Relaxed point defects in LiMoSe2 (P-1)

Each is one defect in a periodic cell, named by the atoms that it adds and removes. Nearby atoms may have rearranged, and its site needn't be the most stable one. Unless it was free, the lattice is the bulk crystal's, which may come from another functional.

One Se vacancy (Li20Mo20Se39), relaxed in r2SCAN+rVV10:
79
Lattice="-8.8267 -1.0121 6.6097 9.0774 4.998 6.612 -17.8534 2.0081 -13.2261" pbc="T T T"
Se -16.801 3.556 -8.222
Se -13.228 3.498 -7.876
Mo -22.349 2.144 -6.554
Mo -15.278 2.189 -6.607
Mo -11.091 2.505 -6.554
Mo -10.18 5.513 -6.624
Mo -18.241 2.596 -6.469
Se -15.152 4.527 -5.282
Se -8.058 4.525 -5.29
Se -20.347 1.526 -5.17
Se -13.273 1.497 -5.174
Se -11.651 4.449 -4.95
Se -23.9 1.516 -4.733
Se -16.802 1.534 -4.748
Se -9.677 1.535 -4.733
Li -13.519 3.373 -3.353
Li -6.423 3.369 -3.375
Li -8.138 6.39 -3.354
Li -20.642 3.356 -3.337
Li -11.176 6.448 -3.341
Li -21.991 0.623 -3.209
Li -7.798 0.628 -3.177
Li -16.526 3.619 -3.165
Li -14.878 0.645 -3.148
Li -9.426 3.649 -3.101
Se -13.294 5.511 -1.821
Se -6.235 5.501 -1.838
Se -18.45 2.538 -1.623
Se -11.359 2.546 -1.625
Se -4.265 2.547 -1.633
Se -16.84 5.51 -1.393
Se -2.64 5.516 -1.4
Se -9.814 5.643 -1.391
Se -14.931 2.47 -1.268
Se -7.854 2.492 -1.277
Mo -16.977 1.165 0.005
Mo -9.886 1.158 -0.005
Mo -2.786 1.182 -0.002
Mo -11.904 4.507 -0.003
Mo -4.819 4.511 -0.026
Mo -14.834 4.823 0.039
Mo -0.628 4.841 0.039
Mo -7.778 4.858 0.021
Mo -12.815 1.476 0.059
Mo -5.723 1.512 0.066
Se -9.792 3.517 1.301
Se -2.681 3.528 1.303
Se -14.971 0.47 1.436
Se -7.88 0.504 1.45
Se -0.781 0.51 1.44
Se -6.314 3.481 1.645
Se -13.367 3.442 1.669
Se 0.854 3.472 1.668
Se -11.399 0.504 1.868
Se -4.287 0.546 1.888
Li -8.18 2.372 3.236
Li -0.999 2.417 3.205
Li -4.338 2.786 3.232
Li -9.832 5.359 3.237
Li -2.729 5.391 3.249
Li 4.358 5.357 3.238
Li -9.504 -0.354 3.438
Li -11.201 2.628 3.413
Li 3.015 2.612 3.454
Se -0.868 4.414 4.798
Se -7.923 4.468 4.781
Se 6.252 4.481 4.788
Se -5.901 1.519 5.003
Se -4.299 4.42 5.226
Se 2.725 4.508 5.232
Se -9.559 1.488 5.339
Mo -6.502 3.475 6.588
Mo 0.564 3.497 6.622
Mo -7.433 0.503 6.665
Mo -2.305 3.757 6.725
Mo 4.737 3.837 6.666
Se -4.36 2.473 7.916
Se -0.86 2.477 8.378
Li 2.63 4.368 9.87
